Relaxed structures from a DFT study of these cases:
- tricarbonyl(trimethylenemethane)ruthenium adsorbed on a full inhibitor layer of octylphosphonic acid (bound by OctPO3H2 + OH* → PC8H18O3* + H2O; 0.7 per nm²) on methylated amorphous SiO2 (a model of SiOCH), with 2.8 Si-CH3 and 1.4 OH per nm²
- the reaction [C8H18O3P]* + Ru(tmm)(CO)3 → [C8H18O3P]Ru(tmm)(CO)2* + CO (Ru(tmm)(CO)3 = tricarbonyl(trimethylenemethane)ruthenium) at a full inhibitor layer of octylphosphonic acid (bound by OctPO3H2 + OH* → PC8H18O3* + H2O; 0.7 per nm²) on methylated amorphous SiO2 (a model of SiOCH), with 2.8 Si-CH3 and 1.4 OH per nm²
- the reaction Ru(tmm)(CO)3 → Ru(tmm)(CO)2* + CO (Ru(tmm)(CO)3 = tricarbonyl(trimethylenemethane)ruthenium) at a full inhibitor layer of octylphosphonic acid (bound by OctPO3H2 + OH* → PC8H18O3* + H2O; 0.7 per nm²) on methylated amorphous SiO2 (a model of SiOCH), with 2.8 Si-CH3 and 1.4 OH per nm²
- the reaction O-H* + Ru(tmm)(CO)3 → O-Ru(CO)3(tmm·H)* (Ru(tmm)(CO)3 = tricarbonyl(trimethylenemethane)ruthenium) at a full inhibitor layer of octylphosphonic acid (bound by OctPO3H2 + OH* → PC8H18O3* + H2O; 0.7 per nm²) on methylated amorphous SiO2 (a model of SiOCH), with 2.8 Si-CH3 and 1.4 OH per nm²

They can include metastable forms and reference structures, such as a clean host or a free molecule. Learned potentials proposed many of the starting structures, and made any amorphous part.

A slab (C12H37O58PSi29), relaxed in r2SCAN+rVV10 with the first 34 atoms held:
137
Lattice="12.0481 0 0 -0.1842 12.0409 0 0 0 27.5" pbc="T T F"
H 6.495 8.504 6
H 1.397 2.37 6.221
H 5.891 4.253 6.189
H 11.44 11.547 6.235
O 0.269 11.591 6.618
O 0.771 2.226 6.933
O 8.161 3.645 7.092
H 10.633 4.226 7.212
Si 6.606 3.958 7.436
Si 6.571 8.685 7.449
Si 0.771 0.764 7.654
O 7.192 10.182 7.743
H 2.94 4.14 7.884
Si 9.444 3.98 8.027
O 5.941 2.668 8.148
O 7.549 7.546 8.092
O 5.076 8.57 8.086
O 2.237 0.405 8.21
O 6.488 5.182 8.481
O 9.145 0.083 8.704
O 11.695 0.874 8.784
O 9.067 5.368 8.81
O 3.884 10.753 8.875
O 9.703 2.679 8.951
Si 7.654 6.183 8.968
Si 7.948 10.878 9
Si 3.326 0.06 9.347
Si 10.2 1.178 9.301
Si 4.285 9.267 9.312
O 8.806 9.659 9.647
O 2.968 8.441 9.835
O 6.863 11.426 10.101
O 5.329 9.28 10.562
O 2.308 11.819 10.685
Si 3.014 4.299 9.332
O 3.007 5.893 9.471
O 4.472 1.164 9.662
Si 5.366 2.515 9.669
O 4.383 3.746 9.989
O 1.802 3.597 10.152
O 7.309 6.464 10.517
Si 2.848 7.024 10.583
O 6.535 2.624 10.81
O 10.325 1.088 10.904
Si 9.206 9.479 11.21
O 1.408 6.795 11.296
O 11.728 3.261 11.549
O 10.687 10.024 11.472
O 4.137 7.031 11.582
Si 1.301 3.317 11.67
O 9.021 7.968 11.72
Si 7.093 11.466 11.714
Si 10.466 2.336 11.924
O 9.038 3.156 11.869
Si 4.971 8.4 11.917
Si 7.577 2.412 12.037
Si 7.676 7.091 11.955
Si 2.009 0.294 12.134
O 7.935 0.846 12.069
O 8.183 10.356 12.091
O 1.967 1.929 12.215
O 0.318 11.831 12.339
O 6.411 7.967 12.517
O 1.689 4.576 12.645
O 5.864 11.262 12.741
Si 1.158 6.123 12.76
Si 11.438 10.599 12.779
O 3.974 9.247 12.864
O 8.004 5.964 13.038
O 0.273 9.352 13.292
O 2.742 11.619 13.262
O 10.753 1.812 13.414
O 11.7 6.127 13.367
O 7.072 2.758 13.54
H 9.213 3.892 13.748
O 1.933 7.173 13.746
O 10.392 11.235 13.867
Si 3.357 10.279 13.953
Si 1.134 8.477 14.355
Si 5.97 11.243 14.408
Si 10.293 0.684 14.47
O 9.156 4.273 14.634
Si 8.498 5.772 14.583
H 8.274 10.343 14.588
H 7.037 9.116 14.825
O 6.212 0.729 14.923
O 8.767 1.011 14.852
Si 7.363 1.865 14.91
Si 11.301 6.479 14.95
O 2.265 9.503 14.88
O 4.537 10.703 14.946
O 9.709 6.804 14.962
C 7.303 10.154 15.036
H 6.234 5.43 15.439
O 0.062 7.853 15.39
C 7.089 6.043 15.728
H 6.781 7.09 15.682
O 11.25 0.865 15.778
H 11.41 4.167 15.781
H 0.879 5.051 16.06
C 11.836 5.126 16.072
H 7.397 10.275 16.117
C 7.211 2.764 16.502
H 6.276 3.322 16.557
H 8.042 3.435 16.692
H 1.202 11.311 16.735
H 7.346 5.826 16.765
H 11.533 5.335 17.1
H 3.432 10.039 17.216
P 11.021 0.78 17.349
H 7.171 1.994 17.279
H 3.376 0.502 17.426
H 5.824 9.105 17.406
H 1.122 1.739 17.465
H 8.278 8.347 17.493
O 10.368 2.203 17.699
H 5.404 11.514 17.696
C 1.27 11.648 17.774
O 10.018 11.688 17.795
C 0.644 0.892 17.968
H 9.521 2.071 18.142
C 2.736 11.85 18.144
C 3.543 10.559 18.172
H 7.719 10.662 18.218
C 5.877 9.545 18.41
C 5.021 10.805 18.442
H 0.829 10.855 18.384
C 8.245 8.614 18.553
C 7.332 9.809 18.784
H 9.268 8.834 18.861
H 3.135 9.89 18.94
H 0.575 1.145 19.029
H 2.984 0.298 19.124
H 7.898 7.737 19.107
H 5.455 8.794 19.088
H 5.138 11.298 19.416
H 7.378 10.112 19.837

A slab (C19H43O61PRuSi29), relaxed in r2SCAN+rVV10 with the first 34 atoms held:
154
Lattice="12.0481 0 0 -0.1842 12.0409 0 0 0 30" pbc="T T F"
H 6.495 8.504 6
H 1.397 2.37 6.221
H 5.891 4.253 6.189
H 11.44 11.547 6.236
O 0.269 11.591 6.618
O 0.771 2.226 6.933
O 8.161 3.645 7.092
H 10.633 4.226 7.212
Si 6.606 3.958 7.436
Si 6.571 8.685 7.449
Si 0.771 0.764 7.654
O 7.192 10.182 7.744
H 2.94 4.14 7.884
Si 9.444 3.98 8.027
O 5.941 2.668 8.148
O 7.549 7.546 8.092
O 5.076 8.57 8.086
O 2.237 0.405 8.21
O 6.488 5.182 8.481
O 9.145 0.083 8.704
O 11.695 0.874 8.784
O 9.067 5.368 8.81
O 3.884 10.753 8.875
O 9.703 2.679 8.951
Si 7.654 6.183 8.968
Si 7.948 10.878 9.001
Si 3.326 0.06 9.346
Si 10.2 1.178 9.301
Si 4.285 9.267 9.312
O 8.806 9.659 9.647
O 2.968 8.441 9.835
O 6.863 11.426 10.101
O 5.329 9.28 10.562
O 2.308 11.819 10.685
Si 3.008 4.303 9.331
O 3.015 5.896 9.468
O 4.474 1.163 9.662
Si 5.363 2.516 9.669
O 4.373 3.741 9.99
O 1.787 3.619 10.156
O 7.326 6.455 10.525
Si 2.855 7.026 10.582
O 6.531 2.639 10.81
O 10.315 1.077 10.905
Si 9.211 9.482 11.207
O 1.411 6.806 11.286
O 10.699 10.026 11.435
O 11.722 3.238 11.566
O 4.141 7.032 11.583
Si 1.291 3.328 11.672
O 9.024 7.975 11.731
Si 7.092 11.465 11.712
Si 10.456 2.318 11.934
O 9.041 3.154 11.863
Si 4.973 8.402 11.921
Si 7.573 2.424 12.037
Si 7.688 7.083 11.966
Si 2.01 0.31 12.129
O 7.909 0.854 12.072
O 8.201 10.372 12.088
O 1.982 1.948 12.214
O 0.307 11.874 12.323
O 6.414 7.954 12.518
O 1.644 4.595 12.652
Si 1.136 6.153 12.749
Si 11.451 10.613 12.735
O 5.859 11.231 12.722
O 3.968 9.248 12.861
O 8.038 5.959 13.055
O 0.333 9.389 13.216
O 11.667 6.2 13.324
O 2.739 11.632 13.257
O 10.717 1.795 13.436
O 7.103 2.799 13.542
H 9.223 3.853 13.763
O 1.914 7.185 13.753
O 10.379 11.204 13.823
O 4.304 3.658 13.882
Si 3.356 10.29 13.951
Si 1.136 8.521 14.327
Si 5.96 11.243 14.391
Si 10.234 0.628 14.452
O 9.275 4.277 14.632
Si 8.531 5.757 14.599
H 8.264 10.321 14.62
C 3.61 3.333 14.706
O 6.161 0.749 14.841
O 8.712 0.98 14.818
H 6.996 9.117 14.785
Si 7.325 1.867 14.903
Si 11.32 6.55 14.922
O 2.263 9.527 14.88
O 4.535 10.706 14.942
O 9.721 6.797 15.005
C 7.276 10.143 15.033
O 0.012 7.962 15.339
H -0.021 4.269 15.487
H 6.281 5.341 15.464
C 7.116 5.985 15.74
H 6.779 7.022 15.672
O 11.123 0.715 15.807
H 10.199 3.252 15.987
C -0.003 5.237 15.987
H 7.325 10.228 16.119
H 1.042 5.49 16.183
H 1.21 2.346 16.388
C 7.142 2.737 16.497
H 6.127 3.128 16.599
H 7.855 3.529 16.688
H 7.378 5.795 16.781
H 3.496 1.219 16.858
O 10.299 2.865 16.876
H 1.224 11.908 16.891
H 11.542 5.142 16.95
P 11.144 1.562 17.15
H 5.676 0.232 17.332
C 0.839 1.91 17.321
H 7.272 1.987 17.281
H 3.443 10.827 17.449
C 1.594 0.619 17.667
H 5.787 9.843 17.75
C 3.093 0.838 17.805
H 7.782 11.473 17.787
H 8.216 8.978 17.918
H 0.97 2.658 18.106
C 3.653 11.607 18.19
O 10.573 0.811 18.285
C 5.155 11.831 18.277
C 5.972 10.576 18.548
H 1.186 0.211 18.596
H 3.283 1.615 18.556
C 7.461 10.879 18.654
C 8.34 9.643 18.779
H 9.394 9.917 18.843
H 5.554 0.537 19.051
H 3.275 11.236 19.15
H 11.766 3.894 19.291
H 5.631 10.099 19.475
H 7.626 11.532 19.515
H 8.088 9.074 19.677
O 7.321 2.508 19.947
C 8.415 2.148 20.04
C 11.059 3.763 20.104
H 10.337 4.562 20.223
Ru 10.205 1.692 20.345
H 1.032 1.981 20.26
C 9.865 0.016 21.134
C 0.293 1.927 21.052
C 11.473 3.037 21.262
O 9.48 11.087 21.721
H 0.558 1.304 21.897
C 10.404 2.777 22.193
H 9.656 3.545 22.346
H 10.612 2.156 23.056

A slab (C18H43O60PRuSi29), relaxed in r2SCAN+rVV10 with the first 34 atoms held:
152
Lattice="12.0481 0 0 -0.1842 12.0409 0 0 0 30" pbc="T T F"
H 6.495 8.504 6
H 1.397 2.37 6.221
H 5.891 4.253 6.189
H 11.44 11.547 6.236
O 0.269 11.591 6.618
O 0.771 2.226 6.933
O 8.161 3.645 7.092
H 10.633 4.226 7.212
Si 6.606 3.958 7.436
Si 6.571 8.685 7.449
Si 0.771 0.764 7.654
O 7.192 10.182 7.744
H 2.94 4.14 7.884
Si 9.444 3.98 8.027
O 5.941 2.668 8.148
O 7.549 7.546 8.092
O 5.076 8.57 8.086
O 2.237 0.405 8.21
O 6.488 5.182 8.481
O 9.145 0.083 8.704
O 11.695 0.874 8.784
O 9.067 5.368 8.81
O 3.884 10.753 8.875
O 9.703 2.679 8.951
Si 7.654 6.183 8.968
Si 7.948 10.878 9.001
Si 3.326 0.06 9.346
Si 10.2 1.178 9.301
Si 4.285 9.267 9.312
O 8.806 9.659 9.647
O 2.968 8.441 9.835
O 6.863 11.426 10.101
O 5.329 9.28 10.562
O 2.308 11.819 10.685
Si 3.01 4.302 9.332
O 3.018 5.896 9.461
O 4.474 1.163 9.662
Si 5.364 2.516 9.668
O 4.375 3.741 9.99
O 1.791 3.62 10.163
O 7.327 6.454 10.525
Si 2.857 7.024 10.578
O 6.537 2.638 10.803
O 10.316 1.082 10.906
Si 9.211 9.482 11.207
O 1.416 6.797 11.285
O 10.698 10.027 11.436
O 11.728 3.242 11.574
O 4.144 7.029 11.577
Si 1.3 3.327 11.681
O 9.024 7.974 11.731
Si 7.092 11.463 11.712
Si 10.462 2.32 11.939
O 9.042 3.151 11.88
Si 4.973 8.4 11.919
Si 7.569 2.422 12.037
Si 7.688 7.082 11.966
Si 2.012 0.307 12.131
O 7.908 0.853 12.072
O 8.2 10.37 12.089
O 1.986 1.944 12.217
O 0.308 11.872 12.324
O 6.414 7.954 12.517
O 1.662 4.591 12.661
Si 11.45 10.613 12.737
O 5.859 11.227 12.722
Si 1.147 6.147 12.751
O 3.966 9.243 12.86
O 8.033 5.96 13.058
O 0.328 9.388 13.219
O 11.676 6.191 13.322
O 2.739 11.625 13.257
O 10.73 1.793 13.439
O 7.07 2.796 13.535
H 9.224 3.857 13.749
O 1.918 7.188 13.75
O 10.377 11.206 13.825
Si 3.356 10.284 13.95
Si 1.136 8.519 14.327
Si 5.961 11.232 14.391
Si 10.229 0.63 14.451
O 9.264 4.267 14.625
Si 8.531 5.754 14.6
H 7.018 9.106 14.725
H 8.273 10.332 14.658
O 6.165 0.734 14.848
O 8.708 0.995 14.805
Si 7.312 1.868 14.898
Si 11.325 6.543 14.918
O 2.262 9.525 14.882
O 4.536 10.695 14.942
O 9.726 6.79 14.999
C 7.274 10.123 15.028
O 0.015 7.954 15.338
H -0.045 4.258 15.487
H 6.297 5.331 15.516
H 6.785 7.021 15.679
O 11.102 0.711 15.818
C 7.132 5.988 15.758
H 10.164 3.253 15.974
C 0 5.228 15.981
H 1.054 5.466 16.149
H 7.283 10.162 16.118
H 1.18 2.355 16.362
C 7.13 2.739 16.491
H 6.113 3.123 16.595
H 7.838 3.536 16.681
H 3.477 1.232 16.818
H 7.419 5.819 16.797
O 10.28 2.876 16.866
H 1.205 11.923 16.9
H 11.565 5.149 16.954
P 11.125 1.576 17.149
H 5.667 0.254 17.297
C 0.821 1.931 17.305
H 7.268 1.99 17.275
H 3.439 10.855 17.453
C 1.583 0.647 17.66
H 7.772 11.495 17.73
C 3.084 0.87 17.777
H 5.778 9.874 17.785
H 8.216 9.014 17.961
H 0.957 2.69 18.079
C 3.65 11.648 18.179
O 10.564 0.838 18.297
C 5.152 11.879 18.255
H 3.281 1.662 18.511
H 1.189 0.253 18.601
C 5.973 10.633 18.555
C 7.465 10.941 18.628
C 8.346 9.712 18.794
H 9.4 9.991 18.837
H 5.552 0.604 19.008
H 3.278 11.293 19.147
H 11.758 3.935 19.272
H 5.648 10.188 19.503
H 7.642 11.63 19.457
H 8.103 9.178 19.715
O 7.312 2.58 19.932
C 8.403 2.212 20.028
C 11.049 3.815 20.084
H 10.327 4.615 20.192
Ru 10.189 1.749 20.344
H 1.016 2.033 20.261
C 9.838 0.083 21.148
C 0.276 1.986 21.053
C 11.457 3.1 21.251
O 9.444 11.16 21.743
H 0.538 1.37 21.904
C 10.385 2.851 22.182
H 9.638 3.623 22.326
H 10.59 2.238 23.052
